Relaxed structures from a DFT study of Pd on Se's site in free-standing monolayer 2H-MoSe2

They can include metastable forms and reference structures, such as a clean host or a free molecule. Learned potentials proposed many of the starting structures, and made any amorphous part.

A slab (Mo36PdSe71, charge +2), relaxed in r2SCAN+rVV10:
108
Lattice="19.822 0 0 -9.911 17.1663 0 0 0 19" pbc="T T F"
Se -0.004 1.905 7.752
Se 3.309 1.923 7.766
Se 6.612 1.91 7.82
Se 9.907 1.908 7.831
Se 13.214 1.917 7.82
Se 16.516 1.914 7.762
Se -1.661 4.777 7.759
Se 1.668 4.764 7.766
Se 4.954 4.768 7.821
Se 8.26 4.774 7.834
Se 11.564 4.767 7.833
Se 14.859 4.767 7.817
Se -3.304 7.627 7.819
Se -0.003 7.63 7.808
Se 3.309 7.632 7.82
Se 6.612 7.626 7.834
Se 9.907 7.627 7.836
Se 13.213 7.634 7.832
Se -4.961 10.487 7.828
Se -1.652 10.496 7.823
Se 1.659 10.488 7.824
Se 4.954 10.486 7.831
Se 8.259 10.492 7.834
Se 11.566 10.486 7.832
Se -3.299 13.347 7.823
Se 6.615 13.345 7.82
Se 9.907 13.346 7.817
Se -6.609 13.352 7.819
Se -0.002 13.35 7.824
Se 3.306 13.354 7.824
Se -8.256 16.199 7.759
Se -4.956 16.21 7.808
Se -1.649 16.219 7.824
Se 1.656 16.212 7.824
Se 4.95 16.209 7.811
Se 8.265 16.206 7.762
Mo 0.01 0.001 9.391
Mo 3.28 0.02 9.439
Mo 16.539 0.011 9.441
Mo -1.646 2.869 9.391
Mo 1.635 2.851 9.399
Mo 0.006 5.691 9.439
Mo 6.596 0.001 9.476
Mo 9.918 -0.002 9.487
Mo 13.222 0.011 9.478
Mo 4.945 2.853 9.469
Mo 8.254 2.866 9.491
Mo 11.562 2.856 9.49
Mo 14.89 2.854 9.467
Mo 3.291 5.716 9.469
Mo 6.598 5.716 9.491
Mo 9.916 5.719 9.497
Mo 13.219 5.725 9.489
Mo 16.524 5.706 9.466
Mo -4.947 8.578 9.488
Mo -1.652 8.582 9.475
Mo 1.648 8.572 9.476
Mo 4.958 8.576 9.491
Mo 8.259 8.588 9.497
Mo 11.557 8.579 9.496
Mo -3.31 11.44 9.485
Mo 0.006 11.44 9.483
Mo 6.603 11.445 9.49
Mo 9.917 11.446 9.489
Mo -6.608 11.453 9.488
Mo 3.306 11.45 9.487
Mo -4.955 14.306 9.475
Mo -1.653 14.313 9.483
Mo 1.65 14.303 9.484
Mo 4.969 14.306 9.478
Mo 8.265 14.329 9.467
Mo 11.552 14.317 9.466
Se 3.226 1.909 11.1
Se 6.589 1.904 11.14
Se 9.907 1.904 11.15
Se 13.238 1.913 11.139
Se 16.604 1.906 11.099
Se -1.613 4.71 11.098
Se 1.615 4.699 11.1
Se 4.934 4.756 11.137
Se 14.88 4.757 11.135
Se -3.289 7.608 11.137
Se -0.004 7.596 11.119
Se 3.293 7.614 11.14
Se -4.958 10.489 11.148
Se -1.65 10.487 11.141
Se 1.655 10.479 11.142
Se 4.951 10.488 11.15
Se -0.003 13.35 11.143
Se -6.618 13.374 11.137
Se -3.306 13.354 11.141
Se 3.312 13.361 11.143
Se 6.624 13.368 11.139
Se 9.908 13.368 11.135
Se -4.986 16.226 11.119
Se -1.659 16.22 11.142
Se 1.665 16.214 11.143
Se 4.98 16.227 11.121
Se -8.291 16.275 11.098
Se 8.301 16.287 11.099
Pd -0.027 1.892 11.248
Se 8.254 4.769 11.154
Se 11.572 4.763 11.152
Se 6.606 7.624 11.154
Se 9.908 7.627 11.158
Se 13.221 7.631 11.151
Se 8.26 10.501 11.152
Se 11.567 10.494 11.151

A slab (Mo36PdSe71, charge +2, net moment 2 μB), relaxed in r2SCAN+rVV10:
108
Lattice="19.822 0 0 -9.911 17.1663 0 0 0 19" pbc="T T F"
Se 0.001 1.907 7.755
Se 3.311 1.916 7.762
Se 6.609 1.912 7.82
Se 9.911 1.91 7.829
Se 13.214 1.912 7.819
Se 16.512 1.916 7.761
Se -1.662 4.769 7.761
Se 1.663 4.769 7.762
Se 4.959 4.77 7.819
Se 8.261 4.769 7.833
Se 11.562 4.769 7.833
Se 14.864 4.77 7.818
Se -3.308 7.628 7.819
Se 0 7.632 7.809
Se 3.309 7.628 7.82
Se 6.61 7.63 7.833
Se 9.911 7.629 7.836
Se 13.213 7.63 7.833
Se -4.958 10.489 7.829
Se -1.654 10.491 7.824
Se 1.654 10.491 7.824
Se 4.959 10.489 7.829
Se 8.26 10.489 7.834
Se 11.563 10.489 7.834
Se -6.611 13.348 7.821
Se -3.304 13.35 7.824
Se 3.305 13.349 7.824
Se 6.612 13.348 7.82
Se 9.912 13.348 7.819
Se 0 13.351 7.824
Se -8.263 16.202 7.763
Se -4.953 16.211 7.81
Se -1.65 16.214 7.824
Se 1.651 16.214 7.824
Se 4.954 16.211 7.809
Se 8.264 16.203 7.762
Mo 0.001 0.004 9.395
Mo 3.279 0.014 9.441
Mo 16.543 0.014 9.44
Mo -1.648 2.859 9.394
Mo 1.649 2.859 9.394
Mo 0 5.693 9.439
Mo 6.601 0.005 9.477
Mo 9.911 0.002 9.487
Mo 13.222 0.005 9.476
Mo 4.938 2.857 9.468
Mo 8.256 2.859 9.49
Mo 11.567 2.859 9.489
Mo 14.884 2.857 9.467
Mo -3.291 5.709 9.467
Mo 3.292 5.709 9.468
Mo 6.604 5.72 9.49
Mo 9.911 5.723 9.496
Mo 13.219 5.72 9.489
Mo -4.952 8.581 9.489
Mo -1.652 8.575 9.476
Mo 1.653 8.575 9.476
Mo 4.953 8.581 9.489
Mo 8.261 8.582 9.496
Mo 11.562 8.582 9.496
Mo -6.607 11.448 9.49
Mo -3.305 11.443 9.487
Mo 0 11.443 9.484
Mo 3.306 11.443 9.486
Mo 6.608 11.448 9.49
Mo 9.912 11.449 9.49
Mo -8.264 14.322 9.469
Mo -4.962 14.309 9.477
Mo -1.652 14.306 9.484
Mo 1.653 14.306 9.484
Mo 4.963 14.309 9.476
Mo 8.265 14.322 9.468
Se 3.227 1.906 11.101
Se 6.585 1.908 11.139
Se 9.912 1.906 11.15
Se 13.238 1.908 11.138
Se 16.596 1.906 11.1
Se -1.612 4.702 11.1
Se 1.612 4.702 11.1
Se 4.939 4.759 11.136
Se 14.884 4.759 11.135
Se -3.293 7.609 11.138
Se 0 7.598 11.119
Se 3.293 7.609 11.139
Se -1.65 10.481 11.142
Se 1.651 10.482 11.141
Se 4.955 10.491 11.15
Se -6.619 13.37 11.139
Se -3.31 13.356 11.142
Se 0.001 13.351 11.144
Se 3.311 13.357 11.141
Se 6.62 13.37 11.139
Se 9.911 13.371 11.136
Se -4.982 16.228 11.121
Se -1.659 16.216 11.142
Se 1.66 16.216 11.141
Se 4.983 16.228 11.119
Se -8.296 16.28 11.101
Se 8.297 16.28 11.1
Pd 0 1.908 11.245
Se 8.255 4.765 11.152
Se 11.568 4.765 11.152
Se 6.602 7.627 11.152
Se 9.912 7.629 11.159
Se 13.221 7.626 11.152
Se -4.954 10.491 11.15
Se 8.259 10.496 11.152
Se 11.564 10.496 11.153

A slab (Mo36PdSe71, charge +1, net moment 1 μB), relaxed in r2SCAN+rVV10:
108
Lattice="19.822 0 0 -9.911 17.1663 0 0 0 19" pbc="T T F"
Se 0 1.906 7.749
Se 3.311 1.919 7.769
Se 6.612 1.91 7.827
Se 9.909 1.909 7.838
Se 13.213 1.914 7.825
Se 16.514 1.915 7.764
Se -1.663 4.774 7.763
Se 1.665 4.767 7.769
Se 4.956 4.769 7.826
Se 8.26 4.771 7.841
Se 11.563 4.769 7.84
Se 14.862 4.77 7.823
Se -3.306 7.63 7.824
Se -0.001 7.633 7.814
Se 3.309 7.631 7.827
Se 6.61 7.628 7.841
Se 9.908 7.628 7.845
Se 13.213 7.632 7.84
Se -4.96 10.488 7.837
Se -1.653 10.494 7.83
Se 1.657 10.49 7.83
Se 4.957 10.488 7.838
Se 8.26 10.49 7.841
Se 11.564 10.487 7.84
Se -6.609 13.349 7.826
Se -3.301 13.348 7.83
Se 6.613 13.346 7.825
Se 9.91 13.346 7.824
Se -0.001 13.351 7.832
Se 3.305 13.352 7.83
Se -8.259 16.199 7.765
Se -4.953 16.209 7.815
Se -1.649 16.216 7.83
Se 1.653 16.213 7.83
Se 4.952 16.209 7.814
Se 8.265 16.203 7.766
Mo 0.006 0.008 9.392
Mo 3.28 0.016 9.442
Mo 16.543 0.013 9.441
Mo -1.642 2.861 9.39
Mo 1.638 2.852 9.397
Mo 0.002 5.692 9.441
Mo 6.6 0.002 9.482
Mo 9.914 -0.001 9.492
Mo 13.222 0.007 9.481
Mo 4.942 2.854 9.473
Mo 8.255 2.862 9.496
Mo 11.566 2.858 9.494
Mo 14.887 2.856 9.469
Mo -3.294 5.709 9.469
Mo 3.291 5.713 9.473
Mo 6.601 5.718 9.496
Mo 9.913 5.719 9.502
Mo 13.219 5.722 9.494
Mo -4.95 8.578 9.494
Mo -1.652 8.579 9.48
Mo 1.651 8.575 9.481
Mo 4.955 8.578 9.496
Mo 8.258 8.585 9.502
Mo 11.561 8.581 9.502
Mo -3.307 11.441 9.492
Mo 0.003 11.44 9.489
Mo 3.305 11.447 9.492
Mo 6.607 11.447 9.495
Mo 9.913 11.448 9.495
Mo -6.609 11.451 9.495
Mo -8.265 14.32 9.471
Mo -4.959 14.307 9.481
Mo -1.653 14.309 9.489
Mo 1.653 14.305 9.489
Mo 4.967 14.307 9.481
Mo 8.265 14.324 9.471
Se 3.225 1.908 11.1
Se 6.587 1.905 11.143
Se 13.24 1.91 11.141
Se 16.602 1.907 11.098
Se -1.613 4.704 11.097
Se 1.612 4.698 11.1
Se 4.935 4.757 11.139
Se 14.883 4.757 11.136
Se -3.29 7.608 11.141
Se -0.002 7.596 11.121
Se 3.292 7.612 11.142
Se -1.65 10.483 11.145
Se 1.653 10.481 11.146
Se -6.618 13.373 11.142
Se -3.308 13.355 11.145
Se -0.001 13.35 11.147
Se 3.312 13.36 11.145
Se 6.622 13.371 11.142
Se 9.91 13.371 11.138
Se -4.985 16.228 11.122
Se -1.659 16.218 11.146
Se 1.663 16.215 11.145
Se 4.984 16.228 11.121
Se -8.295 16.279 11.099
Se 8.301 16.285 11.098
Se 9.91 1.905 11.152
Se 8.254 4.766 11.157
Se 11.571 4.764 11.156
Se 6.603 7.625 11.157
Se 9.909 7.628 11.161
Se 13.221 7.628 11.156
Se -4.956 10.489 11.152
Se 4.953 10.49 11.153
Se 8.259 10.499 11.157
Se 11.565 10.495 11.156
Pd -0.014 1.9 11.251

A slab (Mo36PdSe71), relaxed in r2SCAN+rVV10:
108
Lattice="19.822 0 0 -9.911 17.1663 0 0 0 19" pbc="T T F"
Se 0.001 1.907 7.746
Se 3.312 1.918 7.769
Se 6.61 1.911 7.832
Se 9.911 1.909 7.846
Se 13.213 1.911 7.833
Se 16.512 1.918 7.771
Se -1.665 4.769 7.77
Se 1.664 4.77 7.77
Se 4.959 4.771 7.831
Se 8.26 4.769 7.849
Se 11.562 4.769 7.849
Se 14.863 4.77 7.832
Se -3.309 7.629 7.832
Se 0 7.633 7.821
Se 3.308 7.629 7.833
Se 6.609 7.63 7.849
Se 13.213 7.629 7.849
Se -4.958 10.488 7.846
Se -1.654 10.491 7.838
Se 1.654 10.491 7.837
Se 4.958 10.489 7.846
Se 8.259 10.488 7.849
Se 11.562 10.488 7.849
Se -6.61 13.346 7.833
Se -3.304 13.349 7.838
Se 3.304 13.349 7.838
Se 6.61 13.347 7.833
Se 9.911 13.347 7.831
Se 0 13.351 7.841
Se -8.264 16.201 7.771
Se -4.953 16.21 7.821
Se -1.65 16.213 7.838
Se 1.65 16.213 7.838
Se 4.953 16.21 7.821
Se 8.266 16.201 7.771
Se 9.911 7.629 7.854
Mo 0.001 0.016 9.394
Mo 3.278 0.015 9.444
Mo 16.546 0.015 9.444
Mo -1.636 2.852 9.394
Mo 1.639 2.853 9.393
Mo 0 5.691 9.444
Mo 6.601 0.003 9.486
Mo 9.911 -0.001 9.498
Mo 13.221 0.003 9.487
Mo 4.939 2.856 9.475
Mo 8.254 2.859 9.501
Mo 11.569 2.859 9.502
Mo 14.884 2.856 9.476
Mo -3.291 5.71 9.476
Mo 3.29 5.709 9.475
Mo 6.603 5.719 9.501
Mo 9.911 5.72 9.509
Mo 13.219 5.719 9.501
Mo -4.952 8.578 9.502
Mo -1.652 8.575 9.486
Mo 1.652 8.575 9.486
Mo 4.952 8.579 9.501
Mo 8.258 8.583 9.509
Mo 11.564 8.583 9.509
Mo -6.609 11.449 9.502
Mo -3.304 11.443 9.498
Mo 0 11.44 9.495
Mo 3.304 11.444 9.498
Mo 6.609 11.449 9.502
Mo 9.911 11.449 9.501
Mo -8.263 14.322 9.476
Mo -4.962 14.308 9.487
Mo -1.655 14.306 9.495
Mo 1.655 14.306 9.495
Mo 4.962 14.309 9.486
Mo 8.264 14.322 9.476
Se 3.222 1.907 11.099
Se 6.583 1.907 11.145
Se 13.239 1.906 11.146
Se 16.601 1.907 11.1
Se -1.61 4.698 11.1
Se 1.61 4.697 11.099
Se 4.936 4.757 11.141
Se 14.886 4.757 11.141
Se -3.291 7.608 11.146
Se 0 7.593 11.124
Se 3.291 7.608 11.145
Se -1.65 10.48 11.15
Se 1.65 10.48 11.15
Se -6.619 13.372 11.146
Se -3.311 13.357 11.15
Se 3.311 13.358 11.15
Se 6.619 13.373 11.146
Se 9.911 13.373 11.142
Se -4.987 16.23 11.124
Se -1.661 16.216 11.15
Se 1.661 16.216 11.15
Se 4.987 16.23 11.124
Se -8.299 16.284 11.099
Se 8.301 16.284 11.1
Se 9.911 1.905 11.157
Se 8.252 4.764 11.162
Se 11.569 4.764 11.162
Se 6.6 7.625 11.162
Se 9.911 7.629 11.166
Se 13.221 7.625 11.162
Se -4.954 10.49 11.157
Se 4.954 10.491 11.157
Se 8.259 10.498 11.162
Se 11.563 10.497 11.162
Se 0 13.351 11.151
Pd 0.005 1.908 11.254

A slab (Mo36PdSe71), relaxed in HSE06:
108
Lattice="19.6876 0 0 -9.8438 17.05 0 0 0 19" pbc="T T F"
Se 0.001 1.895 7.726
Se 3.285 1.907 7.75
Se -1.654 4.733 7.75
Se -8.212 16.094 7.75
Se 6.564 1.899 7.806
Se 9.844 1.898 7.818
Se 13.124 1.899 7.806
Se 16.404 1.907 7.75
Se 1.653 4.733 7.75
Se 4.924 4.738 7.806
Se 8.204 4.738 7.82
Se 11.483 4.737 7.82
Se 14.763 4.738 7.806
Se -3.286 7.577 7.806
Se 0 7.58 7.794
Se 3.286 7.577 7.806
Se 6.564 7.578 7.82
Se 9.844 7.577 7.826
Se 13.123 7.578 7.82
Se -4.925 10.417 7.818
Se -1.643 10.42 7.809
Se 1.643 10.42 7.809
Se 4.925 10.418 7.818
Se 8.204 10.417 7.82
Se 11.483 10.417 7.82
Se -6.566 13.257 7.806
Se -3.282 13.258 7.809
Se 0 13.261 7.812
Se 3.282 13.259 7.809
Se 6.566 13.258 7.806
Se 9.844 13.257 7.806
Se -4.92 16.101 7.794
Se -1.64 16.104 7.809
Se 1.639 16.104 7.809
Se 4.921 16.102 7.794
Se 8.214 16.093 7.75
Mo 0.001 0.023 9.368
Mo 3.256 0.015 9.412
Mo 16.434 0.015 9.412
Mo -1.62 2.831 9.368
Mo 1.621 2.831 9.369
Mo 4.906 2.838 9.444
Mo 14.783 2.838 9.443
Mo -3.27 5.671 9.444
Mo -0.001 5.653 9.412
Mo 3.269 5.671 9.444
Mo -8.208 14.224 9.443
Mo 8.209 14.224 9.444
Mo 6.556 0.004 9.452
Mo 9.844 0 9.462
Mo 13.131 0.004 9.451
Mo 8.198 2.841 9.466
Mo 11.49 2.841 9.466
Mo 6.559 5.681 9.466
Mo 9.844 5.682 9.473
Mo 13.129 5.681 9.466
Mo -4.919 8.52 9.466
Mo -1.641 8.518 9.452
Mo 1.641 8.518 9.452
Mo 4.919 8.52 9.466
Mo 8.202 8.525 9.473
Mo 11.486 8.525 9.473
Mo -6.565 11.371 9.466
Mo -3.281 11.366 9.462
Mo 0 11.363 9.459
Mo 3.282 11.367 9.462
Mo 6.565 11.371 9.466
Mo 9.844 11.371 9.466
Mo -4.928 14.211 9.452
Mo -1.643 14.209 9.459
Mo 1.644 14.21 9.459
Mo 4.929 14.212 9.451
Se 3.203 1.893 11.061
Se 6.54 1.894 11.104
Se 9.844 1.893 11.113
Se 13.148 1.893 11.104
Se 16.486 1.893 11.061
Se -1.6 4.67 11.061
Se 1.599 4.669 11.061
Se 4.904 4.726 11.102
Se 8.197 4.732 11.119
Se 11.491 4.732 11.119
Se 14.783 4.726 11.101
Se 0 7.544 11.082
Se -3.269 7.558 11.104
Se 3.269 7.559 11.104
Se 6.556 7.574 11.119
Se 9.844 7.577 11.123
Se 13.131 7.574 11.119
Se -4.921 10.42 11.114
Se -1.639 10.41 11.107
Se 1.639 10.411 11.107
Se 4.921 10.42 11.114
Se 8.203 10.426 11.119
Se 11.484 10.426 11.119
Se -6.573 13.281 11.104
Se -3.288 13.266 11.107
Se 0 13.261 11.107
Se 3.289 13.267 11.107
Se 6.573 13.281 11.104
Se 9.844 13.281 11.102
Se -4.951 16.119 11.082
Se -1.649 16.106 11.107
Se 1.649 16.106 11.107
Se 4.952 16.12 11.082
Se -8.24 16.172 11.061
Se 8.242 16.172 11.061
Pd 0.002 1.895 11.274

A slab (Mo36PdSe71, charge -1, net moment 1 μB), relaxed in r2SCAN+rVV10:
108
Lattice="19.822 0 0 -9.911 17.1663 0 0 0 19" pbc="T T F"
Se -0.001 1.927 7.779
Se 3.344 1.902 7.769
Se 6.624 1.904 7.841
Se 13.198 1.904 7.841
Se 16.478 1.902 7.77
Se -1.662 4.783 7.79
Se 1.661 4.78 7.792
Se 4.963 4.77 7.844
Se 14.858 4.771 7.843
Se -3.309 7.633 7.849
Se 0 7.637 7.837
Se -8.261 16.209 7.795
Se -4.943 16.203 7.835
Se -1.646 16.206 7.85
Se 4.944 16.204 7.835
Se 8.262 16.211 7.797
Se 9.911 1.905 7.856
Se 8.262 4.77 7.86
Se 11.559 4.77 7.86
Se 3.309 7.631 7.85
Se 6.61 7.633 7.865
Se 9.911 7.634 7.87
Se 13.212 7.634 7.865
Se -4.958 10.492 7.865
Se -1.653 10.491 7.856
Se 1.654 10.491 7.856
Se 4.959 10.491 7.866
Se 8.261 10.496 7.869
Se 11.561 10.496 7.868
Se -3.3 13.346 7.853
Se 0.001 13.346 7.856
Se 3.301 13.346 7.854
Se -6.608 13.352 7.852
Se 6.609 13.352 7.853
Se 9.911 13.357 7.855
Se 1.647 16.206 7.85
Mo 0.003 0.025 9.424
Mo 1.701 2.837 9.394
Mo 18.12 2.842 9.392
Mo 3.298 0.012 9.462
Mo 6.611 -0.001 9.498
Mo 13.211 -0.001 9.499
Mo 16.524 0.013 9.463
Mo 4.957 2.845 9.482
Mo 14.865 2.846 9.481
Mo 8.259 2.857 9.512
Mo 11.562 2.858 9.512
Mo -3.297 5.712 9.487
Mo -0.001 5.71 9.467
Mo 3.296 5.711 9.489
Mo 6.607 5.719 9.513
Mo 9.911 5.722 9.521
Mo 13.214 5.72 9.512
Mo -4.953 8.581 9.518
Mo -1.65 8.579 9.504
Mo 1.65 8.579 9.505
Mo 4.953 8.58 9.519
Mo 8.258 8.588 9.526
Mo 11.564 8.588 9.525
Mo -3.302 11.444 9.516
Mo 0 11.44 9.514
Mo 3.302 11.444 9.517
Mo -6.609 11.453 9.52
Mo 6.609 11.453 9.52
Mo 9.911 11.456 9.521
Mo -8.259 14.328 9.497
Mo -4.953 14.306 9.503
Mo -1.651 14.302 9.511
Mo 1.652 14.302 9.511
Mo 4.954 14.306 9.504
Mo 8.26 14.329 9.497
Mo 0 17.162 9.51
Se 3.25 1.898 11.127
Se 16.572 1.901 11.126
Se -1.62 4.685 11.104
Se 1.618 4.683 11.104
Se 4.94 4.749 11.148
Se 14.882 4.751 11.147
Se 0 7.6 11.146
Se -4.973 16.225 11.139
Se 4.974 16.226 11.14
Se -8.289 16.296 11.122
Se 8.292 16.297 11.121
Pd 0.003 1.921 11.231
Se 6.593 1.903 11.157
Se 9.911 1.902 11.168
Se 13.23 1.903 11.157
Se 8.254 4.763 11.172
Se 11.568 4.763 11.172
Se -3.291 7.607 11.16
Se 3.291 7.606 11.161
Se 6.601 7.624 11.175
Se 9.911 7.63 11.18
Se 13.22 7.624 11.175
Se -4.954 10.492 11.173
Se -1.651 10.48 11.168
Se 1.651 10.48 11.169
Se 4.954 10.492 11.174
Se 8.259 10.502 11.179
Se 11.563 10.502 11.179
Se 0 13.349 11.168
Se -6.615 13.377 11.163
Se -3.306 13.355 11.168
Se 3.307 13.355 11.168
Se 6.616 13.378 11.164
Se 9.912 13.385 11.16
Se -1.656 16.212 11.164
Se 1.657 16.213 11.164

A slab (Mo36PdSe71, charge -1, net moment 1 μB), relaxed in HSE06:
108
Lattice="19.6876 0 0 -9.8438 17.05 0 0 0 19" pbc="T T F"
Se 0 1.916 7.748
Se 3.321 1.89 7.743
Se 16.366 1.889 7.743
Se 6.578 1.891 7.814
Se 9.844 1.892 7.829
Se 13.11 1.891 7.814
Se 1.651 4.749 7.767
Se 4.929 4.738 7.817
Se 8.207 4.737 7.833
Se 11.481 4.737 7.832
Se 14.758 4.738 7.816
Se -1.65 4.75 7.765
Se -3.286 7.582 7.821
Se 0.001 7.586 7.81
Se 3.287 7.581 7.822
Se 6.565 7.581 7.838
Se 9.844 7.582 7.843
Se 13.122 7.582 7.837
Se -4.925 10.421 7.837
Se -1.642 10.421 7.829
Se 1.643 10.421 7.829
Se 4.926 10.421 7.838
Se 8.205 10.423 7.841
Se 11.483 10.424 7.841
Se -6.565 13.262 7.826
Se -3.278 13.256 7.827
Se 0.001 13.257 7.83
Se 3.279 13.255 7.827
Se 6.566 13.262 7.827
Se 9.844 13.266 7.829
Se -8.211 16.102 7.773
Se -4.911 16.094 7.808
Se -1.635 16.097 7.823
Se 1.636 16.096 7.823
Se 4.912 16.093 7.809
Se 8.211 16.103 7.775
Mo 0.002 0.037 9.395
Mo 3.274 0.011 9.428
Mo 16.414 0.011 9.429
Mo 1.686 2.813 9.362
Mo 4.923 2.827 9.448
Mo 14.765 2.827 9.448
Mo 18 2.815 9.36
Mo 0 5.674 9.432
Mo 6.566 -0.001 9.464
Mo 13.122 -0.001 9.465
Mo 8.203 2.838 9.478
Mo 11.484 2.838 9.477
Mo -3.276 5.676 9.451
Mo 3.276 5.675 9.453
Mo 6.563 5.68 9.478
Mo 9.844 5.682 9.487
Mo 13.125 5.68 9.477
Mo -4.919 8.523 9.483
Mo -1.64 8.521 9.47
Mo 1.64 8.521 9.47
Mo 4.92 8.523 9.484
Mo 8.203 8.529 9.491
Mo 11.485 8.529 9.491
Mo -6.564 11.375 9.486
Mo -3.28 11.367 9.481
Mo 0 11.363 9.479
Mo 3.28 11.367 9.482
Mo 6.565 11.375 9.486
Mo 9.844 11.377 9.487
Mo -8.205 14.23 9.464
Mo -4.921 14.208 9.469
Mo -1.64 14.206 9.477
Mo 1.641 14.206 9.477
Mo 4.921 14.208 9.47
Mo 8.206 14.23 9.465
Mo 0 17.045 9.476
Se 3.232 1.885 11.087
Se 6.547 1.89 11.116
Se 9.844 1.89 11.127
Se 13.141 1.891 11.115
Se 16.457 1.886 11.086
Se -1.611 4.655 11.06
Se 1.61 4.654 11.061
Se 4.906 4.719 11.106
Se 8.198 4.73 11.131
Se 11.49 4.731 11.131
Se 14.782 4.719 11.105
Se 0 7.549 11.105
Se -3.269 7.555 11.118
Se 3.27 7.555 11.119
Se 6.557 7.572 11.133
Se 9.844 7.578 11.138
Se 13.131 7.572 11.133
Se -4.92 10.421 11.132
Se -1.639 10.41 11.127
Se 1.64 10.41 11.127
Se 4.921 10.421 11.132
Se 8.204 10.429 11.138
Se 11.485 10.429 11.138
Se -6.571 13.286 11.123
Se -3.284 13.265 11.126
Se 0 13.259 11.127
Se 3.285 13.265 11.127
Se 6.572 13.286 11.123
Se 9.845 13.292 11.121
Se -4.94 16.116 11.098
Se -1.646 16.103 11.123
Se 1.646 16.103 11.123
Se 4.941 16.116 11.099
Se -8.233 16.184 11.08
Se 8.236 16.185 11.079
Pd 0.002 1.907 11.257

A slab (Mo36PdSe71, charge -2, net moment 2 μB), relaxed in r2SCAN+rVV10:
108
Lattice="19.822 0 0 -9.911 17.1663 0 0 0 19" pbc="T T F"
Se 0.003 1.908 7.817
Se 3.337 1.896 7.802
Se 16.488 1.896 7.802
Se -1.657 4.8 7.803
Se 1.659 4.801 7.803
Se -8.234 16.192 7.804
Se 8.233 16.19 7.802
Se 6.62 1.903 7.867
Se 9.912 1.905 7.883
Se 13.204 1.903 7.867
Se 4.958 4.769 7.869
Se 8.261 4.767 7.885
Se 11.562 4.767 7.885
Se 14.866 4.769 7.868
Se -3.305 7.641 7.867
Se 3.306 7.642 7.867
Se 6.608 7.631 7.885
Se 9.912 7.629 7.891
Se 13.215 7.631 7.885
Se 0.001 7.651 7.855
Se -4.954 10.491 7.883
Se -1.651 10.499 7.874
Se 1.652 10.499 7.874
Se 4.955 10.491 7.883
Se 8.259 10.49 7.885
Se 11.565 10.49 7.885
Se -6.597 13.344 7.867
Se -3.295 13.347 7.874
Se 3.296 13.347 7.874
Se 6.598 13.343 7.867
Se 9.912 13.35 7.869
Se 0.001 13.351 7.878
Se -4.935 16.201 7.856
Se -1.644 16.207 7.874
Se 1.645 16.207 7.874
Se 4.936 16.201 7.855
Mo 1.699 2.886 9.416
Mo 18.127 2.884 9.417
Mo 9.908 17.116 9.416
Mo 4.953 2.844 9.506
Mo 14.872 2.844 9.505
Mo 8.258 2.857 9.536
Mo 11.566 2.857 9.536
Mo -3.287 5.726 9.505
Mo 0.001 5.728 9.487
Mo 3.288 5.727 9.506
Mo 6.603 5.719 9.533
Mo 9.912 5.719 9.544
Mo 13.22 5.719 9.532
Mo -4.951 8.583 9.536
Mo -1.649 8.591 9.522
Mo 1.65 8.591 9.522
Mo 4.952 8.583 9.536
Mo 8.258 8.584 9.544
Mo 11.566 8.584 9.544
Mo -6.605 11.447 9.536
Mo -3.299 11.446 9.535
Mo 0.001 11.446 9.533
Mo 3.3 11.447 9.535
Mo 6.606 11.447 9.536
Mo 9.911 11.449 9.533
Mo -8.246 14.317 9.506
Mo -4.946 14.303 9.523
Mo -1.649 14.304 9.533
Mo 1.651 14.304 9.533
Mo 4.947 14.303 9.522
Mo 8.247 14.317 9.506
Mo -6.601 17.164 9.487
Mo -3.297 17.159 9.522
Mo 0.001 17.161 9.535
Mo 3.298 17.159 9.522
Mo 6.603 17.162 9.486
Se 3.237 1.902 11.138
Se 16.587 1.901 11.137
Se -1.613 4.71 11.136
Se 1.614 4.712 11.137
Se -8.289 16.276 11.136
Se 8.288 16.273 11.138
Pd 0.004 1.908 11.189
Se 6.59 1.9 11.18
Se 9.912 1.903 11.191
Se 13.235 1.901 11.179
Se 4.929 4.753 11.163
Se 8.251 4.764 11.193
Se 11.573 4.764 11.193
Se 14.894 4.752 11.163
Se -3.288 7.615 11.179
Se 0.001 7.615 11.163
Se 3.289 7.616 11.18
Se 6.6 7.624 11.193
Se 9.912 7.629 11.198
Se 13.224 7.624 11.193
Se -4.952 10.492 11.191
Se -1.649 10.487 11.189
Se 1.65 10.487 11.189
Se 4.953 10.492 11.191
Se 8.26 10.5 11.193
Se 11.563 10.5 11.193
Se -6.611 13.371 11.18
Se -3.305 13.354 11.189
Se 0.001 13.351 11.19
Se 3.306 13.354 11.189
Se 6.612 13.371 11.179
Se 9.912 13.382 11.163
Se -4.967 16.219 11.163
Se -1.655 16.212 11.189
Se 1.656 16.212 11.189
Se 4.968 16.219 11.163
